Relaxed point defects in LuNbO4 (C2/c)

Each is one defect in a periodic cell, named by the atoms that it adds and removes. Nearby atoms may have rearranged, and its site needn't be the most stable one. Unless it was free, the lattice is the bulk crystal's, which may come from another functional.

Nb in place of one O atom (Lu10Nb11O39, charge -1), loosely relaxed in r2SCAN:
60
Lattice="7.1217 5.4164 3.7574 7.1217 -5.4164 3.7574 3.291 5.4164 -7.4856" pbc="T T T"
O 4.096 5.097 -6.458
O 5.762 3.101 -4.979
O 6.131 5.733 -4.776
Nb 4.199 4.225 -4.675
Lu 7.765 3.959 -4.626
O 2.685 3.217 -4.3
O 7.562 2.316 -3.115
Lu 9.826 1.46 -2.974
O 11.024 7.765 -3.04
O 11.396 5.129 -2.868
Nb 5.922 1.167 -2.8
Nb 9.566 6.597 -2.762
O 7.706 5.128 -2.71
O 4.511 2.351 -2.457
O 11.751 2.356 -2.465
O 8.099 7.722 -2.423
O 9.439 3.178 -1.385
Nb 7.844 1.728 -1.08
O 9.743 5.801 -1.012
Lu 7.752 -1.469 -0.887
O 6.157 0.301 -0.945
Lu 4.31 3.999 -0.886
Lu 11.434 4.015 -0.925
Nb 7.89 4.344 -0.931
O 2.515 0.27 -0.82
Nb 14.901 4.344 -0.79
O 5.986 5.744 -0.812
O 13.139 5.687 -0.82
O 6.335 3.15 -0.554
O 13.5 3.137 -0.494
O 11.153 2.26 0.475
O 4.093 2.27 0.628
Nb 9.846 0.951 0.758
O 4.476 -0.382 0.858
O 11.552 -0.393 0.89
Lu 13.179 1.373 0.947
O 8.054 5.074 0.877
Nb 2.684 1.081 0.953
O 15.163 5.189 0.996
Lu 9.628 6.815 0.983
O 7.759 -0.422 1.063
Lu 6.046 1.39 1.12
O 8.179 2.194 1.058
O 11.326 5.077 1.069
O 9.401 -2.373 2.511
O 12.869 3.067 2.478
O 5.902 3.093 2.575
O 9.775 0.242 2.735
Nb 8.049 -1.107 2.819
Lu 7.981 3.923 2.764
Nb 11.443 4.239 2.84
O 6.132 0.313 2.993
O 6.578 -2.309 3.086
O 10.014 3.056 3.108
O 14.72 2.247 4.347
Nb 13.262 1.123 4.69
Lu 9.781 1.377 4.691
O 11.487 -0.369 4.863
O 11.832 2.286 5.009
O 13.471 0.284 6.44

Nb in place of one O atom (Lu10Nb11O39, charge +2, atomic moments summing to 0.8 μB), loosely relaxed in r2SCAN:
60
Lattice="7.1217 5.4164 3.7574 7.1217 -5.4164 3.7574 3.291 5.4164 -7.4856" pbc="T T T"
O 4.013 5.102 -6.304
O 5.752 2.996 -4.878
O 6.142 5.667 -4.768
Lu 7.789 3.965 -4.634
Nb 4.272 4.144 -4.647
O 2.696 3.197 -4.382
O 11.074 7.75 -3.063
Lu 9.813 1.538 -3.041
O 7.598 2.342 -3.006
O 11.425 5.089 -2.909
Nb 5.904 1.25 -2.776
Nb 9.603 6.591 -2.769
O 7.747 5.103 -2.701
O 8.147 -0.165 -2.63
O 11.754 2.335 -2.451
O 4.461 2.429 -2.535
O 8.121 7.717 -2.452
O 9.471 3.103 -1.322
O 6.115 0.275 -0.993
Nb 7.901 1.567 -1.022
Nb 7.907 4.25 -0.961
O 9.768 5.766 -1.033
Lu 7.727 -1.568 -0.886
Lu 4.31 3.98 -0.894
Lu 11.465 4.025 -0.934
O 5.924 5.674 -0.86
O 2.422 0.224 -0.782
O 6.354 3.022 -0.659
Nb 14.941 4.363 -0.726
O 13.163 5.712 -0.725
O 13.54 3.154 -0.497
O 11.263 2.315 0.521
O 4.061 2.249 0.571
O 11.281 -0.247 0.748
O 4.45 -0.434 0.815
O 7.999 5.056 0.814
Lu 13.25 1.364 0.919
O 7.96 -0.237 0.958
Nb 2.669 1.065 0.964
O 8.131 2.318 1.024
Lu 9.589 6.799 0.971
Lu 5.985 1.408 1.094
O 11.32 5.131 1.093
Nb 9.839 1.348 1.211
O 9.37 -2.328 2.473
O 12.853 3.028 2.504
O 5.895 3.099 2.575
Nb 8.034 -1.067 2.758
O 9.859 0.267 2.838
O 9.975 2.922 2.826
Lu 7.93 3.98 2.785
Nb 11.438 4.215 2.796
O 6.579 -2.263 3.014
O 6.157 0.321 2.955
O 14.687 2.236 4.355
Nb 13.226 1.082 4.639
Lu 9.789 1.332 4.788
O 11.476 -0.414 4.915
O 11.8 2.262 4.987
O 13.477 0.301 6.427

Nb in place of one O atom (Lu10Nb11O39, charge +4, atomic moments summing to 0.9 μB), loosely relaxed in r2SCAN:
60
Lattice="7.1217 5.4164 3.7574 7.1217 -5.4164 3.7574 3.291 5.4164 -7.4856" pbc="T T T"
O 4.011 5.092 -6.267
O 5.77 2.96 -4.798
O 6.175 5.657 -4.778
Lu 7.801 3.962 -4.666
Nb 4.272 4.122 -4.624
O 2.719 3.132 -4.388
Lu 9.823 1.535 -3.064
O 11.083 7.742 -3.055
O 7.646 2.261 -2.986
O 11.413 5.062 -2.93
Nb 5.911 1.315 -2.804
Nb 9.62 6.579 -2.798
O 7.768 5.099 -2.713
O 8.191 -0.184 -2.547
O 4.466 2.455 -2.523
O 8.117 7.674 -2.493
O 11.727 2.324 -2.41
O 9.364 3.069 -1.241
O 6.097 0.332 -1.03
Nb 7.912 4.344 -0.959
O 9.727 5.728 -1.045
Nb 7.95 1.415 -0.944
Lu 4.293 4.008 -0.895
Lu 11.449 4.025 -0.925
O 5.965 5.637 -0.86
O 2.394 0.231 -0.769
O 6.486 2.976 -0.74
Nb 14.94 4.355 -0.718
O 13.133 5.729 -0.689
O 13.526 3.175 -0.484
O 4.038 2.278 0.547
O 11.226 2.328 0.516
O 11.262 -0.221 0.734
O 4.462 -0.42 0.792
O 8.131 -0.162 0.758
O 7.989 5.082 0.808
Lu 13.21 1.358 0.891
Nb 2.653 1.074 0.971
Lu 9.593 6.803 0.989
Lu 5.926 1.442 1.09
O 8.075 2.32 1.076
O 11.307 5.164 1.094
Nb 9.799 1.398 1.253
O 9.354 -2.287 2.451
O 12.837 3.027 2.496
O 5.879 3.102 2.589
Nb 8.035 -1.02 2.714
O 9.852 0.285 2.847
O 9.967 2.92 2.821
Lu 14.871 3.736 2.838
Lu 7.925 3.983 2.817
Nb 11.435 4.225 2.779
O 6.206 0.325 2.899
O 6.606 -2.235 3.015
O 14.674 2.235 4.392
Nb 13.213 1.084 4.652
Lu 9.788 1.334 4.809
O 11.46 -0.412 4.934
O 11.795 2.266 4.994
O 13.465 0.298 6.435

Nb in place of one O atom (Lu10Nb11O39, charge +6, atomic moments summing to 0.9 μB), loosely relaxed in r2SCAN:
60
Lattice="7.1217 5.4164 3.7574 7.1217 -5.4164 3.7574 3.291 5.4164 -7.4856" pbc="T T T"
O 3.985 5.043 -6.335
O 5.727 3.006 -4.881
O 6.045 5.716 -4.822
Lu 7.73 3.914 -4.638
Nb 4.313 4.197 -4.615
O 2.816 3.158 -4.276
O 11.066 7.718 -3.081
Lu 9.636 1.2 -3.026
O 7.554 2.202 -2.919
Nb 9.623 6.58 -2.89
Nb 5.892 0.999 -2.787
O 7.758 5.192 -2.794
O 11.504 2.441 -2.691
O 11.339 5.059 -2.713
O 8.15 7.704 -2.493
O 4.663 2.323 -2.39
O 9.189 3.277 -1.101
Lu 7.915 -1.548 -1.03
O 9.655 5.881 -1.022
Nb 7.775 1.848 -0.919
Lu 4.359 4.027 -0.893
Nb 14.827 4.192 -0.941
Nb 7.906 4.787 -0.893
O 6.356 0.386 -0.821
Lu 11.352 4.015 -0.776
O 12.988 5.657 -0.785
O 6.107 5.853 -0.777
O 2.447 0.2 -0.707
O 13.371 3.034 -0.689
O 9.214 0.464 -0.597
O 6.538 3.29 -0.478
O 4.039 2.302 0.621
O 11.192 2.325 0.63
O 14.99 5.037 0.819
O 4.431 -0.4 0.859
O 11.433 -0.256 0.886
Nb 2.602 1.143 0.941
Lu 13.224 1.431 0.889
O 8.097 5.252 0.937
Lu 9.683 6.879 1.041
Nb 9.848 1.205 1.24
Lu 5.856 1.303 1.216
O 8.029 1.954 1.189
O 11.356 5.081 1.225
O 9.441 -2.33 2.515
O 12.945 3.154 2.476
O 5.875 2.955 2.632
O 9.644 0.148 2.805
O 9.929 2.828 2.844
Lu 7.906 3.937 2.821
O 6.409 0.047 2.887
Nb 11.4 4.066 2.929
O 6.397 -2.576 2.986
Nb 7.954 -1.497 3.26
O 14.73 2.45 4.431
O 11.416 -0.334 4.832
Lu 9.753 1.314 4.761
Nb 13.275 1.309 4.767
O 11.724 2.384 4.829
O 13.406 0.194 6.368

Nb in place of one Lu atom (Lu9Nb11O40, charge +1, atomic moments summing to 0.9 μB), loosely relaxed in r2SCAN:
60
Lattice="7.1217 5.4164 3.7574 7.1217 -5.4164 3.7574 3.291 5.4164 -7.4856" pbc="T T T"
O 3.912 5.095 -6.405
O 5.713 3.084 -4.972
O 6.112 5.722 -4.852
Lu 7.769 4.006 -4.686
Nb 4.243 4.22 -4.687
O 2.776 3.112 -4.332
O 7.615 2.23 -3.185
O 11.022 7.72 -3.085
O 11.469 5.053 -2.914
Nb 6.063 1.21 -2.788
Nb 9.563 1.375 -2.793
Nb 9.563 6.581 -2.793
O 7.656 5.052 -2.672
O 4.587 2.319 -2.494
O 8.103 7.72 -2.5
O 11.511 2.231 -2.4
O 9.305 3.051 -1.37
O 6.278 0.315 -1.101
O 9.729 5.721 -1.057
Lu 7.867 -1.403 -0.931
Lu 4.357 4.02 -0.929
Lu 11.358 4.007 -0.9
Nb 7.857 4.215 -0.939
Nb 14.885 4.22 -0.899
O 2.435 0.315 -0.757
O 9.455 0.412 -0.831
O 5.993 5.723 -0.792
O 6.409 3.053 -0.674
O 13.014 5.723 -0.733
O 13.415 3.085 -0.615
O 4.125 2.318 0.637
O 11.116 2.321 0.642
O 4.57 -0.338 0.781
O 11.524 -0.336 0.798
O 8.022 5.06 0.809
O 15.216 5.094 0.818
Nb 2.649 1.209 0.931
Lu 6.177 1.376 0.933
Lu 13.171 1.376 0.943
Nb 9.664 1.177 0.953
Lu 9.658 6.793 0.967
O 7.812 -0.356 1.09
O 11.265 5.079 1.118
O 8.212 2.324 1.246
O 5.939 3.111 2.473
O 12.951 3.079 2.495
O 9.427 -2.362 2.571
O 9.842 0.307 2.692
Nb 7.979 -1.201 2.838
Lu 7.969 4.014 2.83
Nb 11.479 4.195 2.828
O 6.107 0.304 2.956
O 10.007 3.079 3.161
O 6.532 -2.367 3.267
O 14.744 2.324 4.412
Nb 13.293 1.177 4.703
Lu 9.785 1.375 4.715
O 11.432 -0.336 4.859
O 11.84 2.321 5.016
O 13.503 0.412 6.488

Nb in place of one Lu atom (Lu23Nb25O96, charge +2), relaxed in r2SCAN:
144
Lattice="0.3237 -5.4164 11.2372 -7.0138 10.8328 -0.0117 -7.0138 -10.8328 -0.0117" pbc="T T T"
O -6.396 -3.105 0.619
O -2.715 2.168 0.598
O -9.905 2.332 0.606
O -6.402 7.746 0.625
O -5.954 -5.78 0.797
O -9.513 -0.309 0.779
O -2.304 -0.328 0.792
O -5.979 5.081 0.772
Nb -7.863 -9.447 0.922
Nb -7.863 -4.229 0.931
Lu -11.376 -4.041 0.909
Lu -4.354 -4.041 0.939
Nb -11.351 1.207 0.904
Nb -4.377 1.206 0.943
Lu -7.864 1.395 0.926
Nb -7.865 6.604 0.916
O -9.776 -5.781 1.061
O -13.421 -0.329 1.051
O -6.214 -0.308 1.074
O -9.747 5.082 1.065
O -9.332 -3.105 1.235
O -2.311 -3.086 1.227
O -5.823 2.333 1.236
O -5.999 -8.665 1.264
O -8.11 -7.753 2.34
O -11.608 -2.322 2.459
O -4.589 -2.318 2.478
O -8.101 3.109 2.47
O -11.231 0.319 2.614
O -4.135 0.333 2.626
O -7.692 -5.097 2.658
O -7.666 5.772 2.653
O -8.015 -10.316 2.799
Lu -6.076 -6.796 2.813
Nb -9.567 -6.596 2.798
Lu -9.563 -1.395 2.796
Lu -2.561 -1.394 2.794
Nb -13.066 -1.198 2.76
Nb -6.061 -1.2 2.802
Lu -6.064 4.045 2.805
Nb -9.58 4.217 2.79
O -11.432 -5.095 2.947
O -7.949 0.332 2.938
O -4.05 -7.77 3.025
O -4.444 -5.088 2.957
O -3.998 3.064 3.033
O -7.526 -2.328 3.112
O -0.533 -2.261 3.148
O -6.318 -8.5 4.328
O -6.283 2.319 4.329
O -9.804 -3.093 4.36
O -2.792 -3.084 4.369
O -5.938 -11.145 4.485
O -9.376 -5.754 4.534
O -2.369 -5.758 4.525
O -5.835 -0.338 4.51
Lu -11.279 1.402 4.645
Nb -7.782 -9.614 4.665
Nb -11.267 -4.223 4.678
Nb -4.248 -4.226 4.685
Lu -7.757 -4.023 4.688
Nb -7.764 1.211 4.656
Lu -4.249 1.403 4.663
Lu -7.764 6.823 4.667
O -6.147 -5.748 4.829
O -9.671 -0.329 4.8
O -2.559 -0.297 4.781
O -6.144 5.087 4.824
O -9.222 -8.457 4.946
O -12.727 -3.08 4.962
O -5.712 -3.094 4.998
O -9.238 2.336 4.952
O -4.489 -7.724 6.21
O -7.987 -2.31 6.238
O -0.974 -2.299 6.244
O -4.489 3.116 6.219
O -7.567 -10.456 6.39
O -11.092 -5.067 6.418
O -4.042 -5.067 6.421
O -7.559 0.351 6.377
Lu -5.951 -12.199 6.528
Lu -5.938 -1.383 6.54
Nb -9.46 -1.186 6.526
Nb -2.435 -1.165 6.539
Lu -9.458 -6.787 6.559
Lu -2.444 -6.795 6.554
Nb -5.945 -6.594 6.564
Nb -5.952 4.243 6.554
O -7.839 -5.061 6.718
O -4.301 0.345 6.668
O -11.371 0.356 6.662
O -7.842 5.79 6.686
O -7.417 3.112 6.839
O -7.414 -7.72 6.86
O -10.928 -2.306 6.869
O -3.887 -2.302 6.883
O -9.686 -8.509 8.092
O -6.16 -3.076 8.135
O -13.2 -3.046 8.123
O -9.695 2.336 8.104
O -5.731 -5.741 8.294
O -9.274 -0.32 8.252
O -2.228 -0.34 8.277
O -5.83 5.114 8.308
Nb -4.141 -9.64 8.406
Lu -7.643 -9.432 8.417
Nb -7.637 -4.198 8.435
Nb -0.611 -4.204 8.425
Lu -11.158 -4.012 8.424
Lu -4.121 -4.016 8.437
Nb -4.136 1.192 8.413
Lu -7.643 1.403 8.399
O -6.041 -11.175 8.562
O -9.567 -5.749 8.582
O -2.452 -5.732 8.605
O -6.008 -0.337 8.561
O -5.599 -8.506 8.735
O -9.122 -3.09 8.749
O -5.596 2.33 8.717
O -2.07 -3.088 8.774
O -7.855 3.152 9.941
O -7.877 -7.739 9.983
O -3.982 -10.514 10.139
O -11.409 -2.355 10.052
O -4.338 -2.352 10.07
O -3.937 0.332 10.138
O -7.456 -5.08 10.151
Nb -5.837 -12.011 10.295
Lu -5.837 -6.807 10.295
Nb -9.343 -6.613 10.289
Nb -2.335 -6.616 10.319
O -0.372 -4.902 10.292
Lu -9.342 -1.369 10.272
Lu -2.313 -1.382 10.293
Nb -5.823 -1.2 10.286
Lu -5.828 4.02 10.297
O -7.714 -10.512 10.441
O -7.736 0.356 10.415
O -11.269 -5.084 10.46
O -4.171 -5.096 10.47
O -10.814 -7.735 10.606
O -3.794 -7.736 10.627
O -7.304 -2.307 10.608
O -7.295 -13.169 10.753

One O vacancy (Lu24Nb24O95, charge +2), relaxed in r2SCAN:
143
Lattice="0.3237 -5.4164 11.2372 -7.0138 10.8328 -0.0117 -7.0138 -10.8328 -0.0117" pbc="T T T"
O -6.413 -3.118 0.591
O -9.891 2.322 0.593
O -2.915 2.335 0.596
O -6.409 7.773 0.671
Lu -7.876 -9.349 0.797
O -5.973 -5.76 0.793
O -9.476 -0.316 0.795
O -5.979 5.097 0.771
Lu -11.368 -4.039 0.92
Lu -4.372 -4.045 0.918
O -2.405 -0.304 0.865
Lu -7.852 1.404 0.925
Nb -7.872 6.613 0.911
Nb -7.864 -4.247 0.962
Nb -11.355 1.231 0.973
Nb -4.365 1.199 0.955
O -9.752 -5.781 1.097
O -6.24 -0.336 1.079
O -9.749 5.076 1.055
O -5.839 -8.489 1.21
O -9.322 -3.101 1.22
O -5.827 2.325 1.248
O -2.338 -3.109 1.253
O -13.527 -0.286 1.309
O -8.138 -7.869 2.523
O -11.554 -2.356 2.462
O -4.641 -2.358 2.49
O -8.101 3.112 2.48
O -7.681 -5.143 2.678
O -11.219 0.287 2.669
O -4.155 0.317 2.676
O -7.68 5.787 2.65
Lu -6.065 -6.832 2.79
Nb -9.56 -6.644 2.815
Lu -2.665 -1.472 2.789
Lu -9.549 -1.405 2.796
Nb -6.091 -1.196 2.808
Lu -6.072 4.049 2.802
Nb -9.574 4.231 2.788
O -11.461 -5.082 2.944
O -4.447 -5.101 2.95
Nb -13.041 -1.281 2.851
O -7.931 0.321 2.951
O -4.013 -7.773 3.072
O -7.529 -2.361 3.11
O -0.609 -2.222 3.15
O -4.041 3.092 3.099
O -6.286 -8.557 4.269
O -9.793 -3.102 4.369
O -2.826 -3.063 4.396
O -6.296 2.328 4.358
O -6.122 -11.088 4.503
O -9.401 -5.754 4.534
O -2.383 -5.74 4.53
O -5.838 -0.355 4.528
Lu -11.252 1.378 4.645
Lu -4.267 1.422 4.647
Nb -4.264 -4.25 4.68
Nb -11.275 -4.211 4.655
Lu -7.77 -4.058 4.693
O -2.259 -0.171 4.689
Nb -7.76 1.198 4.675
Lu -7.782 6.837 4.666
O -6.141 -5.779 4.827
O -9.663 -0.352 4.813
O -6.157 5.117 4.824
O -12.733 -3.009 4.874
O -9.301 -8.422 4.997
O -5.729 -3.131 5.005
O -9.232 2.318 4.972
Nb -7.734 -9.438 5.06
O -4.498 -7.742 6.192
O -7.985 -2.348 6.239
O -0.986 -2.288 6.239
O -4.518 3.1 6.259
O -11.104 -5.058 6.395
O -4.093 -5.103 6.42
O -7.556 0.328 6.385
Nb -5.937 -6.615 6.548
Lu -5.94 -1.408 6.534
Nb -9.458 -1.224 6.531
Nb -2.434 -1.137 6.514
Nb -5.972 4.246 6.549
Lu -5.95 -12.234 6.56
O -7.518 -10.489 6.6
O -7.413 -7.894 6.641
Lu -9.509 -6.774 6.569
Lu -2.451 -6.812 6.558
O -4.23 0.33 6.614
O -7.844 -5.156 6.726
O -11.4 0.332 6.652
O -7.872 5.769 6.678
O -3.87 -2.294 6.835
O -10.938 -2.333 6.852
O -7.43 3.104 6.861
O -9.68 -8.528 8.097
O -13.209 -3.1 8.071
O -6.17 -3.117 8.078
O -9.712 2.296 8.067
O -9.283 -0.343 8.245
O -5.765 -5.789 8.275
O -2.26 -0.381 8.271
O -5.779 5.076 8.291
Nb -4.161 -9.66 8.402
Nb -7.646 -4.218 8.427
Nb -0.647 -4.23 8.418
Lu -11.176 -4.028 8.436
Lu -4.135 -4.025 8.431
Nb -4.151 1.188 8.395
Lu -7.66 1.397 8.399
Lu -7.653 -9.44 8.548
O -5.992 -0.319 8.519
O -6.009 -11.17 8.601
O -2.523 -5.777 8.589
O -9.606 -5.743 8.614
O -5.617 -8.499 8.707
O -9.12 -3.1 8.719
O -2.113 -3.124 8.763
O -5.604 2.32 8.753
O -7.881 -7.696 9.964
O -11.375 -2.329 9.966
O -4.393 -2.302 9.96
O -7.902 3.09 9.992
O -3.953 -10.496 10.144
O -7.434 -5.055 10.146
O -3.935 0.362 10.131
O -0.448 -5.09 10.156
Nb -5.812 -12.033 10.305
Lu -5.826 -6.804 10.307
Nb -9.364 -6.608 10.325
Nb -2.323 -6.58 10.342
Lu -9.337 -1.384 10.268
Lu -2.358 -1.39 10.293
Nb -5.846 -1.166 10.273
Lu -5.873 4.017 10.326
O -7.714 0.344 10.41
O -7.756 -10.507 10.471
O -11.351 -5.079 10.543
O -4.2 -5.068 10.461
O -7.318 -13.147 10.563
O -10.836 -7.715 10.631
O -3.788 -7.71 10.641
O -7.298 -2.31 10.582

Lu in place of one Nb atom (Lu25Nb23O96, charge -2), relaxed in r2SCAN:
144
Lattice="0.3237 -5.4164 11.2372 -7.0138 10.8328 -0.0117 -7.0138 -10.8328 -0.0117" pbc="T T T"
O -2.878 2.321 0.577
O -9.914 2.361 0.62
O -6.416 7.736 0.599
O -6.216 -2.872 0.748
O -5.939 -5.729 0.797
O -2.432 -0.35 0.798
O -9.516 -0.251 0.754
O -5.994 5.075 0.765
Lu -7.866 -9.449 0.93
Lu -7.861 -4.16 0.927
Lu -11.362 -3.983 0.904
Lu -4.362 -3.979 0.942
Nb -11.382 1.221 0.907
Nb -4.343 1.208 0.936
Lu -7.859 1.41 0.914
Nb -7.861 6.586 0.918
O -13.301 -0.343 1.05
O -9.791 -5.735 1.052
O -9.509 -2.88 1.102
O -6.202 -0.255 1.086
O -9.726 5.079 1.072
O -5.804 2.355 1.222
O -5.839 -8.506 1.28
O -2.294 -3.098 1.262
O -8.128 -7.788 2.49
O -11.667 -2.322 2.512
O -8.076 3.092 2.479
O -4.504 -2.326 2.605
O -11.214 0.338 2.63
O -4.1 0.361 2.644
Lu -9.6 -1.421 2.736
Nb -6.079 -1.312 2.697
O -7.649 5.752 2.656
Lu -6.098 -6.784 2.812
Nb -9.511 -6.548 2.783
O -7.754 -5.208 2.798
Lu -2.519 -1.386 2.819
Nb -13.092 -1.163 2.793
Lu -6.015 4.026 2.788
Nb -9.556 4.209 2.788
O -11.472 -5.054 2.93
O -7.993 0.308 2.891
O -7.928 -10.495 2.962
O -4.437 -5.075 2.96
O -4.018 -7.728 3.128
O -7.574 -2.389 3.084
O -3.981 3.124 3.13
O -0.505 -2.319 3.161
O -6.279 2.273 4.321
O -6.285 -8.512 4.367
O -9.816 -3.114 4.353
O -2.752 -3.109 4.409
O -5.903 -0.415 4.434
O -5.855 -11.169 4.543
O -2.339 -5.771 4.526
O -9.482 -5.772 4.594
Nb -7.749 1.14 4.613
Lu -11.249 1.382 4.648
Lu -4.243 1.381 4.645
Nb -7.749 -9.636 4.693
Nb -11.252 -4.27 4.688
Nb -4.244 -4.221 4.682
Lu -7.785 -4.085 4.682
Lu -7.735 6.788 4.668
O -9.644 -0.357 4.783
O -2.63 -0.347 4.823
O -6.12 5.042 4.822
O -6.119 -5.774 4.856
O -9.223 -8.535 5.025
O -12.722 -3.14 5.018
O -5.743 -3.139 4.995
O -9.198 2.292 4.958
O -4.464 -7.754 6.225
O -8.002 -2.332 6.222
O -0.963 -2.334 6.25
O -4.484 3.071 6.243
O -7.554 -10.518 6.403
O -4.035 -5.09 6.4
O -7.557 0.32 6.366
Lu -5.927 -12.239 6.54
Lu -2.432 -6.824 6.535
O -11.093 -5.096 6.456
Lu -5.968 -1.408 6.504
Nb -9.462 -1.196 6.515
Nb -2.454 -1.231 6.533
Lu -9.462 -6.824 6.595
Nb -5.935 -6.638 6.566
O -11.307 0.33 6.647
Nb -5.937 4.211 6.561
O -7.862 -5.111 6.719
O -4.367 0.32 6.657
O -7.83 5.747 6.677
O -3.933 -2.346 6.845
O -7.414 3.092 6.844
O -7.41 -7.757 6.862
O -10.909 -2.337 6.863
O -9.674 -8.565 8.091
O -13.192 -3.115 8.075
O -6.202 -3.126 8.095
O -9.679 2.29 8.051
O -2.294 -0.368 8.24
O -5.736 -5.768 8.277
O -9.259 -0.362 8.257
O -5.78 5.066 8.292
Nb -4.137 -9.666 8.412
Lu -7.626 -9.496 8.425
Nb -0.639 -4.223 8.414
Lu -11.16 -4.032 8.449
Lu -4.15 -4.037 8.418
Nb -4.157 1.176 8.392
Lu -7.658 1.37 8.391
O -5.919 -11.176 8.514
O -2.518 -5.754 8.541
Nb -7.65 -4.271 8.455
O -6.044 -0.361 8.542
O -5.589 -8.519 8.727
O -9.513 -5.828 8.655
O -2.106 -3.094 8.722
O -5.631 2.299 8.691
O -9.12 -3.143 8.763
O -7.882 3.093 9.937
O -7.829 -7.802 10.004
O -11.417 -2.286 9.964
O -4.374 -2.317 9.953
O -0.472 -5.078 10.145
O -3.962 0.339 10.127
O -3.917 -10.465 10.159
O -7.398 -5.109 10.174
Nb -5.896 -11.971 10.313
O -7.661 -10.629 10.295
Lu -5.799 -6.833 10.34
Nb -2.306 -6.58 10.285
Lu -9.379 -1.385 10.283
Lu -2.299 -1.371 10.291
Nb -5.841 -1.201 10.277
Lu -5.871 4.029 10.283
Nb -9.327 -6.725 10.384
O -11.307 -5.051 10.445
O -4.183 -5.08 10.442
O -7.738 0.339 10.415
O -10.899 -7.736 10.491
O -7.282 -13.207 10.602
O -3.734 -7.741 10.563
O -7.318 -2.322 10.592
